Relaxed structures from a DFT study of SiMe3(NMe2) adsorbed on bare monoclinic HfO2(-111)

They can include metastable forms and reference structures, such as a clean host or a free molecule. Learned potentials proposed many of the starting structures, and made any amorphous part.

A slab (C5H15Hf36NO72Si), relaxed in r2SCAN+rVV10 with the first 36 atoms held:
130
Lattice="11.8704 0 0 -4.9449 11.0328 0 0 0 30" pbc="T T F"
O 7.925 3.174 5
O 2.319 6.852 5
O -3.286 10.529 5
O 10.59 0.415 5.448
O 4.985 4.093 5.448
O -0.62 7.771 5.448
O 4.385 0.5 5.553
O -1.22 4.177 5.553
O 5.045 7.855 5.553
O 8.164 0.628 5.949
Hf 9.442 2.306 5.904
O 2.559 4.306 5.949
Hf 3.837 5.984 5.904
O -3.046 7.983 5.949
Hf -1.768 9.662 5.904
O 1.771 1.988 6.135
O 8.036 5.665 6.135
O 2.431 9.343 6.135
Hf 3.791 2.556 6.16
Hf -1.815 6.234 6.16
Hf 4.451 9.911 6.16
Hf 6.25 0.095 6.445
Hf 0.579 0.316 6.425
Hf 0.645 3.773 6.445
Hf 6.844 3.994 6.425
Hf 6.91 7.45 6.445
Hf 1.239 7.671 6.425
O 5.826 2.099 6.943
O 0.221 5.776 6.943
O 6.486 9.454 6.943
O -0.571 2.208 7.154
O 5.695 5.886 7.154
O 0.089 9.564 7.154
O 8.513 3.061 7.492
O 2.908 6.738 7.492
O -2.697 10.416 7.492
O 3.735 2.887 8.13
O -1.866 6.571 8.129
O 4.395 10.24 8.131
O 6.638 0.179 8.496
O 1.032 3.856 8.496
O 7.294 7.54 8.501
O 0.226 0.262 8.73
O 6.488 3.944 8.738
O 0.887 7.617 8.736
Hf 5.489 2.025 9.029
Hf -0.118 5.7 9.03
Hf 6.146 9.38 9.034
O 4.216 0.43 9.198
O -1.389 4.108 9.196
O 4.877 7.784 9.216
Hf -0.287 2.237 9.272
Hf 5.974 5.925 9.308
Hf 0.373 9.593 9.268
Hf 8.537 3.542 9.492
Hf 2.939 7.208 9.507
Hf -2.67 10.893 9.5
O 9.642 1.673 9.569
O 4.03 5.343 9.57
O -1.566 9.025 9.573
Hf 8.377 0.081 9.739
Hf 2.765 3.75 9.737
Hf -2.838 7.435 9.736
O 1.76 1.833 10.043
O 8.031 5.522 10.033
O 2.423 9.189 10.046
O 7.221 1.924 10.27
O 1.614 5.592 10.278
O -3.99 9.275 10.28
O 4.518 2.884 10.639
O -1.088 6.558 10.641
O 5.185 10.252 10.642
O -0.262 2.713 11.282
O 5.975 6.347 11.326
O 0.391 10.065 11.278
O 8.82 3.571 11.61
O 3.219 7.236 11.641
O -2.382 10.92 11.625
O 8.028 0.015 11.819
O 2.422 3.668 11.824
O -3.173 7.357 11.822
Hf 1.411 1.78 12.347
Hf 7.605 2.009 12.322
Hf 7.672 5.452 12.318
Hf 2.009 5.672 12.324
Hf 2.068 9.126 12.309
Hf -3.603 9.351 12.329
O 0.222 0.108 12.631
Hf 4.463 3.212 12.606
Hf -1.142 6.893 12.609
O 0.873 7.462 12.632
Hf 5.119 10.592 12.616
O 6.485 3.779 12.671
O 5.692 1.46 12.824
O 0.098 5.146 12.84
Hf -1.191 3.473 12.865
O 6.359 8.825 12.877
Hf -0.524 10.818 12.871
Hf 5.069 7.157 13.008
O 9.463 1.615 13.225
O 3.865 5.235 13.228
O -1.745 8.951 13.238
O 3.267 1.68 13.336
O -2.326 5.354 13.319
O 3.915 9.065 13.259
O 0.323 2.594 13.778
O 6.683 6.283 13.778
O 1.002 9.947 13.77
H 6.062 10.503 14.907
H 2.548 6.809 15.058
H 7.611 7.715 15.332
H 2.832 8.534 15.345
H 4.296 10.48 15.306
N 4.567 7.297 15.466
H 4.26 5.217 15.573
C 3.117 7.53 15.656
C 5.305 10.282 15.67
H 5.927 5.723 15.859
C 4.887 5.968 16.055
C 7.328 8.084 16.32
Si 5.529 8.551 16.358
H 5.503 11.005 16.467
H -3.935 8.959 16.57
H 2.823 7.373 16.7
H 7.564 7.301 17.043
H 4.681 5.954 17.131
C 4.908 8.619 18.123
H 3.902 9.038 18.192
H 4.907 7.65 18.624
H 5.571 9.276 18.692

A slab (C5H15Hf36NO72Si), relaxed in r2SCAN+rVV10 with the first 36 atoms held:
130
Lattice="11.8704 0 0 -4.9449 11.0328 0 0 0 30" pbc="T T F"
O 7.925 3.174 5
O 2.319 6.852 5
O -3.286 10.529 5
O 10.59 0.415 5.448
O 4.985 4.093 5.448
O -0.62 7.771 5.448
O 4.385 0.5 5.553
O -1.22 4.177 5.553
O 5.045 7.855 5.553
O 8.164 0.628 5.949
Hf 9.442 2.306 5.904
O 2.559 4.306 5.949
Hf 3.837 5.984 5.904
O -3.046 7.983 5.949
Hf -1.768 9.662 5.904
O 1.771 1.988 6.135
O 8.036 5.665 6.135
O 2.431 9.343 6.135
Hf 3.791 2.556 6.16
Hf -1.815 6.234 6.16
Hf 4.451 9.911 6.16
Hf 6.25 0.095 6.445
Hf 0.579 0.316 6.425
Hf 0.645 3.773 6.445
Hf 6.844 3.994 6.425
Hf 6.91 7.45 6.445
Hf 1.239 7.671 6.425
O 5.826 2.099 6.943
O 0.221 5.776 6.943
O 6.486 9.454 6.943
O -0.571 2.208 7.154
O 5.695 5.886 7.154
O 0.089 9.564 7.154
O 8.513 3.061 7.492
O 2.908 6.738 7.492
O -2.697 10.416 7.492
O 3.737 2.9 8.129
O -1.873 6.571 8.141
O 4.399 10.239 8.131
O 6.637 0.176 8.493
O 1.026 3.863 8.5
O 7.303 7.533 8.502
O 0.226 0.257 8.736
O 6.494 3.944 8.734
O 0.887 7.618 8.732
Hf 5.484 2.024 9.029
Hf 6.154 9.368 9.032
Hf -0.136 5.714 9.062
O 4.215 0.433 9.194
O -1.393 4.105 9.209
O 4.872 7.785 9.195
Hf -0.287 2.237 9.265
Hf 5.983 5.923 9.268
Hf 0.373 9.59 9.267
Hf 8.538 3.532 9.496
Hf 2.932 7.21 9.5
Hf -2.671 10.894 9.492
O 9.639 1.662 9.56
O 4.041 5.35 9.577
O -1.569 9.035 9.57
Hf 8.374 0.07 9.735
Hf 2.76 3.763 9.738
Hf -2.808 7.424 9.783
O 1.765 1.845 10.029
O 2.422 9.187 10.046
O 8.026 5.513 10.063
O 7.214 1.907 10.271
O 1.616 5.6 10.289
O -3.985 9.264 10.287
O 4.509 2.886 10.638
O 5.18 10.231 10.646
O -1.083 6.58 10.681
O -0.272 2.675 11.274
O 6.006 6.421 11.274
O 0.396 10.063 11.274
O 8.821 3.534 11.6
O 3.201 7.245 11.629
O -2.396 10.949 11.605
O 2.418 3.681 11.834
O 3.088 11.028 11.826
O -3.162 7.364 11.89
Hf 1.418 1.778 12.323
Hf 7.605 1.993 12.32
Hf 7.667 5.452 12.322
Hf 1.993 5.683 12.35
Hf 2.064 9.132 12.337
Hf -3.608 9.376 12.329
O 0.212 0.117 12.646
Hf 4.463 3.23 12.602
O 6.484 3.789 12.622
Hf 5.12 10.571 12.614
O 0.881 7.459 12.707
O 5.692 1.485 12.826
Hf -1.202 3.445 12.848
O 0.051 5.126 12.775
Hf -1.154 6.885 12.77
Hf -0.535 10.845 12.846
Hf 5.079 7.147 12.865
O 6.355 8.833 12.86
O 9.465 1.586 13.236
O 3.899 5.273 13.194
O -1.756 9.037 13.239
O 3.268 1.691 13.328
O 9.491 5.291 13.295
O 3.919 9.034 13.33
O 0.346 2.604 13.761
O 6.596 6.273 13.772
O 0.998 9.994 13.757
H 1.456 4.41 14.724
H 1.81 6.182 14.924
H 9.772 4.1 15.248
N -1.014 6.928 15.312
H -2.859 7.954 15.297
H -0.767 9.018 15.31
C 1.472 5.26 15.412
H 8.853 6.202 15.43
H 0.737 8.141 15.455
C -2.429 7.057 15.749
C -0.304 8.151 15.77
H -0.769 3.107 15.901
C -1.351 4.019 16.043
Si -0.236 5.518 16.138
H 2.21 5.043 16.188
H -2.498 7.172 16.838
H -0.364 8.254 16.859
H 9.949 3.923 16.971
C -0.014 5.902 17.958
H 0.763 6.644 18.146
H -0.933 6.237 18.442
H 0.292 4.976 18.456

A slab (C5H15Hf36NO72Si), relaxed in r2SCAN+rVV10 with the first 36 atoms held:
130
Lattice="11.8704 0 0 -4.9449 11.0328 0 0 0 30" pbc="T T F"
O 7.925 3.174 5
O 2.319 6.852 5
O -3.286 10.529 5
O 10.59 0.415 5.448
O 4.985 4.093 5.448
O -0.62 7.771 5.448
O 4.385 0.5 5.553
O -1.22 4.177 5.553
O 5.045 7.855 5.553
O 8.164 0.628 5.949
Hf 9.442 2.306 5.904
O 2.559 4.306 5.949
Hf 3.837 5.984 5.904
O -3.046 7.983 5.949
Hf -1.768 9.662 5.904
O 1.771 1.988 6.135
O 8.036 5.665 6.135
O 2.431 9.343 6.135
Hf 3.791 2.556 6.16
Hf -1.815 6.234 6.16
Hf 4.451 9.911 6.16
Hf 6.25 0.095 6.445
Hf 0.579 0.316 6.425
Hf 0.645 3.773 6.445
Hf 6.844 3.994 6.425
Hf 6.91 7.45 6.445
Hf 1.239 7.671 6.425
O 5.826 2.099 6.943
O 0.221 5.776 6.943
O 6.486 9.454 6.943
O -0.571 2.208 7.154
O 5.695 5.886 7.154
O 0.089 9.564 7.154
O 8.513 3.061 7.492
O 2.908 6.738 7.492
O -2.697 10.416 7.492
O 3.737 2.888 8.129
O -1.869 6.57 8.13
O 4.399 10.25 8.129
O 6.636 0.185 8.5
O 1.031 3.859 8.495
O 7.298 7.535 8.497
O 0.226 0.262 8.735
O 6.491 3.939 8.731
O 0.883 7.623 8.74
Hf 5.49 2.022 9.03
Hf -0.119 5.705 9.032
Hf 6.147 9.378 9.029
O 4.216 0.429 9.204
O -1.392 4.107 9.191
O 4.876 7.785 9.19
Hf -0.287 2.24 9.268
Hf 5.98 5.917 9.272
Hf 0.368 9.604 9.31
Hf 8.54 3.538 9.502
Hf 2.933 7.219 9.494
Hf -2.665 10.892 9.504
O 9.645 1.67 9.577
O 4.04 5.349 9.572
O -1.573 9.024 9.582
Hf 8.373 0.081 9.736
Hf 2.768 3.76 9.73
Hf -2.837 7.426 9.742
O 1.762 1.839 10.037
O 8.026 5.51 10.041
O 2.427 9.199 10.036
O 7.219 1.919 10.282
O 1.618 5.6 10.268
O -3.988 9.274 10.275
O 4.521 2.886 10.636
O -1.095 6.549 10.645
O 5.174 10.231 10.641
O -0.26 2.729 11.276
O 6.007 6.401 11.28
O 0.38 10.055 11.323
O 8.828 3.564 11.624
O 3.231 7.246 11.611
O -2.386 10.94 11.642
O 8.038 0.006 11.823
O 2.426 3.691 11.81
O -3.19 7.346 11.827
Hf 1.414 1.783 12.311
Hf 7.605 1.998 12.334
Hf 7.68 5.46 12.344
Hf 2.006 5.681 12.317
Hf 2.074 9.135 12.306
Hf -3.599 9.362 12.311
O 0.209 0.117 12.61
Hf 4.468 3.234 12.598
O 6.483 3.792 12.618
Hf -1.143 6.894 12.62
O 0.885 7.463 12.597
Hf 5.124 10.577 12.609
O 0.1 5.146 12.849
O 5.701 1.478 12.905
Hf -1.182 3.468 12.872
Hf 5.081 7.155 12.866
O 6.366 8.832 12.85
Hf -0.542 10.821 13.014
O 9.466 1.599 13.238
O 3.865 5.279 13.227
O -1.731 8.925 13.169
O 3.259 1.726 13.294
O -2.338 5.353 13.332
O 3.937 9.035 13.32
O 0.335 2.584 13.769
O 6.594 6.275 13.776
O 1.065 9.937 13.784
H 0.141 7.723 14.739
H 1.871 0.455 14.956
H -2.976 9.733 15.297
H -1.543 7.498 15.372
N -1.135 10.772 15.438
H 3.691 1.841 15.574
C -0.508 7.748 15.619
C -2.608 10.722 15.581
H 5.331 1.18 15.757
H 1.975 10.073 15.922
C 4.28 1.032 16.005
H -0.15 6.998 16.33
Si -0.365 9.434 16.412
H -2.923 10.916 16.612
C 1.403 9.847 16.82
H 4.163 1.063 17.095
H 1.853 8.975 17.305
H 1.476 10.679 17.523
H -2.316 8.922 17.911
C -1.31 9.329 18.031
H -1.394 10.287 18.549
H -0.766 8.653 18.697

A slab (C5H15Hf36NO72Si), relaxed in r2SCAN+rVV10 with the first 36 atoms held:
130
Lattice="11.8704 0 0 -4.9449 11.0328 0 0 0 30" pbc="T T F"
O 7.925 3.174 5
O 2.319 6.852 5
O -3.286 10.529 5
O 10.59 0.415 5.448
O 4.985 4.093 5.448
O -0.62 7.771 5.448
O 4.385 0.5 5.553
O -1.22 4.177 5.553
O 5.045 7.855 5.553
O 8.164 0.628 5.949
Hf 9.442 2.306 5.904
O 2.559 4.306 5.949
Hf 3.837 5.984 5.904
O -3.046 7.983 5.949
Hf -1.768 9.662 5.904
O 1.771 1.988 6.135
O 8.036 5.665 6.135
O 2.431 9.343 6.135
Hf 3.791 2.556 6.16
Hf -1.815 6.234 6.16
Hf 4.451 9.911 6.16
Hf 6.25 0.095 6.445
Hf 0.579 0.316 6.425
Hf 0.645 3.773 6.445
Hf 6.844 3.994 6.425
Hf 6.91 7.45 6.445
Hf 1.239 7.671 6.425
O 5.826 2.099 6.943
O 0.221 5.776 6.943
O 6.486 9.454 6.943
O -0.571 2.208 7.154
O 5.695 5.886 7.154
O 0.089 9.564 7.154
O 8.513 3.061 7.492
O 2.908 6.738 7.492
O -2.697 10.416 7.492
O 3.733 2.901 8.139
O -1.864 6.568 8.129
O 4.398 10.253 8.129
O 6.633 0.181 8.499
O 1.04 3.858 8.503
O 7.297 7.536 8.492
O 0.228 0.265 8.734
O 6.491 3.942 8.735
O 0.886 7.614 8.735
Hf -0.108 5.694 9.033
Hf 6.144 9.378 9.031
Hf 5.466 2.037 9.058
O 4.21 0.427 9.194
O -1.391 4.11 9.193
O 4.869 7.789 9.181
Hf -0.283 2.244 9.267
Hf 5.977 5.918 9.268
Hf 0.376 9.597 9.267
Hf 8.54 3.533 9.492
Hf 2.933 7.217 9.499
Hf -2.672 10.892 9.496
O 9.643 1.669 9.572
O 4.042 5.354 9.588
O -1.568 9.027 9.569
Hf 8.367 0.078 9.736
Hf -2.834 7.437 9.729
Hf 2.795 3.746 9.784
O 8.031 5.515 10.036
O 2.419 9.196 10.037
O 1.761 1.839 10.058
O 7.222 1.917 10.275
O 1.622 5.592 10.293
O -3.995 9.268 10.273
O -1.084 6.569 10.637
O 5.169 10.232 10.646
O 4.508 2.87 10.683
O -0.267 2.718 11.271
O 6.022 6.447 11.26
O 0.4 10.076 11.28
O 8.832 3.572 11.613
O 3.208 7.268 11.62
O -2.393 10.907 11.604
O 8.023 0.005 11.828
O -3.167 7.362 11.821
O 2.435 3.688 11.892
Hf 1.408 1.771 12.318
Hf 7.59 2.01 12.32
Hf 7.69 5.458 12.295
Hf 2.002 5.696 12.34
Hf 2.068 9.145 12.347
Hf -3.605 9.357 12.324
O 0.21 0.116 12.614
O 6.476 3.806 12.562
Hf -1.145 6.895 12.606
Hf 5.117 10.589 12.612
O 0.875 7.468 12.671
Hf 4.457 3.242 12.764
O 0.07 5.145 12.787
O 5.702 1.48 12.895
Hf -1.195 3.472 12.853
Hf 5.086 7.167 12.854
O 6.359 8.847 12.868
Hf -0.538 10.825 12.86
O 9.455 1.604 13.227
O 3.9 5.338 13.203
O -1.744 8.965 13.231
O 3.235 1.632 13.301
O -2.345 5.364 13.326
O 3.925 9.05 13.326
O 6.627 6.284 13.739
O 0.315 2.587 13.764
O 0.98 9.958 13.777
H 1.728 3.92 14.734
H 1.772 5.686 15.039
H 6.531 4.529 15.088
H 6.768 2.764 15.201
H 4.967 1.28 15.35
N 4.75 3.379 15.27
H 3.909 7.053 15.437
C 1.992 4.696 15.46
C 6.186 3.615 15.569
H 5.539 6.386 15.671
H 3.341 1.862 15.768
C 4.407 2.062 15.868
C 4.516 6.373 16.047
Si 3.747 4.666 16.101
H 1.279 4.567 16.279
H 6.359 3.675 16.652
H 4.692 2.028 16.924
H 4.526 6.799 17.054
C 3.661 4.202 17.918
H 3.095 3.288 18.104
H 4.643 4.096 18.386
H 3.146 5.015 18.438

A slab (C5H15Hf36NO72Si), relaxed in r2SCAN+rVV10 with the first 36 atoms held:
130
Lattice="11.8704 0 0 -4.9449 11.0328 0 0 0 30" pbc="T T F"
O 7.925 3.174 5
O 2.319 6.852 5
O -3.286 10.529 5
O 10.59 0.415 5.448
O 4.985 4.093 5.448
O -0.62 7.771 5.448
O 4.385 0.5 5.553
O -1.22 4.177 5.553
O 5.045 7.855 5.553
O 8.164 0.628 5.949
Hf 9.442 2.306 5.904
O 2.559 4.306 5.949
Hf 3.837 5.984 5.904
O -3.046 7.983 5.949
Hf -1.768 9.662 5.904
O 1.771 1.988 6.135
O 8.036 5.665 6.135
O 2.431 9.343 6.135
Hf 3.791 2.556 6.16
Hf -1.815 6.234 6.16
Hf 4.451 9.911 6.16
Hf 6.25 0.095 6.445
Hf 0.579 0.316 6.425
Hf 0.645 3.773 6.445
Hf 6.844 3.994 6.425
Hf 6.91 7.45 6.445
Hf 1.239 7.671 6.425
O 5.826 2.099 6.943
O 0.221 5.776 6.943
O 6.486 9.454 6.943
O -0.571 2.208 7.154
O 5.695 5.886 7.154
O 0.089 9.564 7.154
O 8.513 3.061 7.492
O 2.908 6.738 7.492
O -2.697 10.416 7.492
O 3.737 2.899 8.13
O -1.867 6.575 8.132
O 4.398 10.247 8.129
O 6.638 0.181 8.495
O 1.032 3.861 8.498
O 7.299 7.537 8.497
O 0.226 0.262 8.733
O 6.49 3.943 8.733
O 0.886 7.617 8.736
Hf 5.485 2.024 9.03
Hf -0.121 5.704 9.04
Hf 6.149 9.377 9.03
O 4.212 0.431 9.183
O -1.392 4.107 9.189
O 4.874 7.785 9.194
Hf -0.287 2.24 9.269
Hf 5.979 5.922 9.28
Hf 0.374 9.595 9.273
Hf 8.538 3.541 9.497
Hf 2.935 7.214 9.503
Hf -2.67 10.896 9.498
O 9.643 1.671 9.575
O 4.041 5.348 9.584
O -1.563 9.026 9.588
Hf 8.371 0.08 9.736
Hf 2.764 3.758 9.743
Hf -2.834 7.429 9.748
O 1.763 1.84 10.039
O 8.024 5.518 10.045
O 2.425 9.191 10.043
O 7.219 1.921 10.273
O 1.621 5.599 10.282
O -3.988 9.272 10.28
O 4.51 2.876 10.642
O 5.179 10.24 10.638
O -1.104 6.545 10.652
O -0.256 2.726 11.274
O 6.01 6.418 11.29
O 0.416 10.115 11.27
O 8.828 3.567 11.612
O 3.235 7.252 11.632
O -2.382 10.934 11.616
O 8.033 0.011 11.822
O 2.42 3.685 11.833
O -3.171 7.36 11.844
Hf 1.414 1.789 12.339
Hf 7.609 2.007 12.324
Hf 7.678 5.464 12.344
Hf 2.012 5.694 12.338
Hf 2.077 9.139 12.331
Hf -3.6 9.365 12.329
O 0.862 7.481 12.523
O 0.222 0.119 12.621
Hf 4.466 3.227 12.608
O 6.485 3.793 12.617
Hf -1.142 6.903 12.637
Hf 5.13 10.591 12.602
O 0.098 5.156 12.838
O 5.705 1.477 12.862
Hf -1.19 3.477 12.856
Hf 5.08 7.155 12.893
O 6.364 8.838 12.865
Hf -0.529 10.836 12.857
O 9.471 1.606 13.225
O 3.902 5.255 13.192
O -1.739 8.977 13.221
O 3.267 1.689 13.327
O -2.338 5.343 13.326
O 3.937 9.069 13.302
O 0.318 2.595 13.768
O 6.609 6.273 13.779
O 0.973 9.931 13.766
H 1.732 4.346 14.86
H 0.043 7.739 14.859
H -0.771 6.153 15.206
H 4.738 7.688 15.445
H 4.235 5.978 15.55
C -0.2 6.99 15.623
H 3.171 9.438 15.603
N 2.689 7.399 15.778
C 1.774 4.59 15.923
C 4.068 6.975 15.954
H 1.514 9.129 16.08
C 2.54 8.79 16.215
H 2.749 4.274 16.303
H 1.023 3.941 16.383
Si 1.409 6.359 16.377
H -0.845 7.481 16.354
H 4.401 6.988 17.005
H 2.829 8.915 17.27
C 1.282 6.455 18.244
H 0.479 5.809 18.607
H 1.067 7.469 18.585
H 2.208 6.128 18.726
